Relaxed structures: P21/m Nb2Se3(10-1) on P-6m2 WC(10-10)

3 cells of Nb2Se3(10-1) on 12 of WC(10-10), with [111] along [2-429]; the film is strained by +0.0% and −4.3% in the plane and +1.6% along its normal. The learned potential PET-MAD placed the film on the substrate, for up to three pairs of terminations. DFT then relaxed up to 6 Å on each side of the interface, with the rest of the substrate held and the rest of the film rigid, and the same atoms of each slab alone.

The interface (60 C, 24 Nb, 36 Se and 60 W atoms), relaxed in r2SCAN+rVV10:
180
Lattice="8.4986 5.8098 0 -8.4986 5.8098 0 0 0 35.84" pbc="T T F"
W -2.835 2.905 6.724
W -0.002 2.905 6.724
W 2.83 2.905 6.724
W -5.668 5.809 6.724
W -2.835 5.809 6.724
W -0.002 5.809 6.724
W 2.831 5.809 6.724
W 5.663 5.809 6.724
W 8.496 5.809 6.724
W -2.835 8.714 6.724
W -0.002 8.714 6.724
W 2.831 8.714 6.724
C -1.42 1.452 7.451
C 1.413 1.452 7.451
C -4.253 4.357 7.451
C -1.42 4.357 7.451
C 1.413 4.357 7.451
C 4.246 4.357 7.451
C -4.253 7.262 7.451
C -1.42 7.262 7.451
C 1.413 7.262 7.451
C 4.246 7.262 7.451
C -1.42 10.167 7.451
C 1.413 10.167 7.451
W -0.002 1.452 9.155
W -5.667 4.357 9.155
W -2.834 4.357 9.155
W -0.001 4.357 9.155
W 2.831 4.357 9.155
W 5.664 4.357 9.155
W -5.667 7.262 9.155
W -2.834 7.262 9.155
W -0.002 7.262 9.155
W 2.831 7.262 9.155
W 5.664 7.262 9.155
W -0.002 10.167 9.155
C -1.421 2.905 10.011
C 1.411 2.905 10.011
C 4.244 2.905 10.011
C -7.087 5.81 10.011
C -4.254 5.81 10.011
C -1.421 5.81 10.011
C 1.411 5.81 10.011
C 4.244 5.81 10.011
C 7.077 5.81 10.011
C -1.421 8.715 10.011
C 1.411 8.715 10.011
C 4.244 8.715 10.011
W 0 0 11.685
W -2.833 2.905 11.685
W 0 2.905 11.685
W 2.833 2.905 11.685
W -5.666 5.81 11.685
W -2.833 5.81 11.685
W 0 5.81 11.685
W 2.833 5.81 11.685
W 5.666 5.81 11.685
W -2.833 8.715 11.685
W 0 8.715 11.685
W 2.833 8.715 11.685
C -1.416 1.452 12.524
C 1.416 1.453 12.524
C -4.249 4.357 12.524
C -1.416 4.357 12.524
C 1.416 4.357 12.524
C 4.249 4.357 12.524
C -4.249 7.262 12.524
C -1.416 7.262 12.524
C 1.416 7.262 12.524
C 4.249 7.262 12.524
C -1.416 10.167 12.524
C 1.416 10.167 12.524
W 0.004 1.456 14.212
W -5.669 4.362 14.207
W -2.832 4.36 14.199
W 0.004 4.355 14.204
W 2.833 4.354 14.204
W 5.664 4.354 14.194
W -5.671 7.263 14.213
W -2.836 7.263 14.197
W 0 7.261 14.195
W 2.836 7.265 14.199
W 5.668 7.272 14.196
W -0.001 10.166 14.204
C -4.25 2.908 15.048
C -1.407 2.913 15.047
C 4.249 2.906 15.046
C -4.263 5.817 15.037
C -1.416 5.806 15.023
C 1.432 5.802 15.019
C 4.256 5.819 15.024
C 7.091 5.809 15.018
C -1.417 8.701 15.03
C 1.417 8.716 15.031
C 1.411 2.901 15.077
C -7.091 5.808 15.069
W -2.813 2.913 16.707
W 2.838 2.932 16.742
W -5.654 5.819 16.724
W -2.811 5.838 16.687
W 0.018 5.786 16.704
W 2.825 5.797 16.725
W 5.658 5.792 16.678
W -2.83 8.707 16.739
W -0.006 8.666 16.714
W 2.818 8.695 16.718
W -0.014 2.912 16.786
W 8.461 5.798 16.754
C -1.464 1.461 17.308
C 4.284 4.394 17.303
C 1.439 7.273 17.35
C -1.408 10.121 17.3
C -1.43 4.452 17.442
C 1.426 1.423 17.501
C 1.467 4.337 17.521
C -4.25 4.375 17.501
C -1.387 7.154 17.47
C -4.266 7.294 17.531
C 4.253 7.278 17.469
C 1.422 10.156 17.462
Se -3.828 4.941 19.384
Nb -1.396 5.823 19.363
Se 1.583 9.62 19.449
Se 1.897 1.359 19.481
Se 4.402 7.495 19.524
Se -0.682 3.243 19.574
Se 7.391 5.65 19.587
Nb -3.939 7.551 19.689
Se 4.251 4.318 20.042
Se -1.527 8.283 20.039
Se 1.199 6.331 20.05
Nb 1.773 3.912 20.212
Nb -2.866 3.26 21.11
Nb -5.742 5.192 21.157
Nb -0.06 1.36 21.288
Nb 5.639 6.196 21.339
Nb 2.674 8.11 21.309
Nb -0.023 9.987 21.362
Se -1.435 5.237 22.243
Se -4.382 7.08 22.343
Nb -1.988 7.687 22.431
Nb 3.707 3.815 22.482
Nb 1.184 5.58 22.502
Se 1.308 3.12 22.652
Se -4.573 3.826 22.939
Se -1.789 1.949 23.03
Se -7.414 5.712 23.03
Se 6.304 4.33 23.216
Se 3.562 6.34 23.206
Se 0.614 8.122 23.175
Se 3.71 3.618 25.419
Se 0.877 5.554 25.419
Se -1.956 7.491 25.419
Se 0.469 2.202 25.609
Se -2.364 4.139 25.609
Se -5.197 6.076 25.609
Se 5.881 6.72 25.832
Se 3.048 8.656 25.832
Se 0.215 10.593 25.832
Nb 3.405 6.152 26.149
Nb 0.572 8.089 26.149
Nb -2.261 10.025 26.149
Nb 1.613 3.679 27.3
Nb -1.22 5.615 27.3
Nb -4.053 7.552 27.3
Nb -1.234 2.762 27.415
Nb -4.067 4.699 27.415
Nb -6.9 6.635 27.415
Nb 5.454 6.057 28.206
Nb 2.621 7.994 28.206
Nb -0.211 9.931 28.206
Se 3.012 5.539 28.698
Se 0.18 7.475 28.698
Se -2.653 9.412 28.698
Se -0.584 0.743 29.084
Se -3.417 2.68 29.084
Se -6.25 4.617 29.084
Se 2.729 2.271 29.157
Se -0.104 4.208 29.157
Se -2.937 6.144 29.157

The strained slab of P21/m Nb2Se3(10-1) alone (24 Nb and 36 Se atoms), relaxed in r2SCAN+rVV10:
60
Lattice="8.4986 5.8098 0 -8.4986 5.8098 0 0 0 23.04" pbc="T T F"
Se 1.975 1.359 6.664
Se -0.858 3.296 6.664
Se -3.691 5.232 6.664
Se 7.205 5.663 6.662
Se 4.372 7.6 6.662
Se 1.539 9.536 6.662
Se 4.053 4.316 7.085
Se 1.22 6.253 7.085
Se -1.613 8.19 7.085
Nb 1.6 3.793 7.571
Nb -1.233 5.73 7.571
Nb -4.066 7.666 7.571
Nb -0.171 1.348 8.377
Nb -3.004 3.284 8.377
Nb -5.837 5.221 8.377
Nb 5.455 6.149 8.51
Nb 2.622 8.086 8.51
Nb -0.211 10.023 8.51
Nb 3.662 3.684 9.625
Nb 0.829 5.62 9.625
Nb -2.004 7.557 9.625
Se 1.19 3.132 9.984
Se -1.643 5.069 9.984
Se -4.476 7.005 9.984
Se -1.904 1.85 10.179
Se -4.737 3.786 10.179
Se -7.57 5.723 10.179
Se 6.189 4.281 10.334
Se 3.357 6.218 10.334
Se 0.524 8.154 10.334
Se 3.578 3.572 12.629
Se 0.745 5.509 12.629
Se -2.088 7.446 12.629
Se 0.337 2.157 12.819
Se -2.496 4.094 12.819
Se -5.329 6.03 12.819
Se 5.75 6.675 13.042
Se 2.917 8.611 13.042
Se 0.084 10.548 13.042
Nb 3.273 6.107 13.36
Nb 0.44 8.044 13.36
Nb -2.393 9.98 13.36
Nb 1.481 3.634 14.51
Nb -1.352 5.57 14.51
Nb -4.185 7.507 14.51
Nb -1.366 2.717 14.625
Nb -4.199 4.654 14.625
Nb -7.032 6.59 14.625
Nb 5.323 6.012 15.416
Nb 2.49 7.949 15.416
Nb -0.343 9.885 15.416
Se 2.881 5.493 15.908
Se 0.048 7.43 15.908
Se -2.785 9.367 15.908
Se -0.716 0.698 16.294
Se -3.549 2.635 16.294
Se -6.381 4.571 16.294
Se 2.598 2.226 16.367
Se -0.235 4.163 16.367
Se -3.068 6.099 16.367
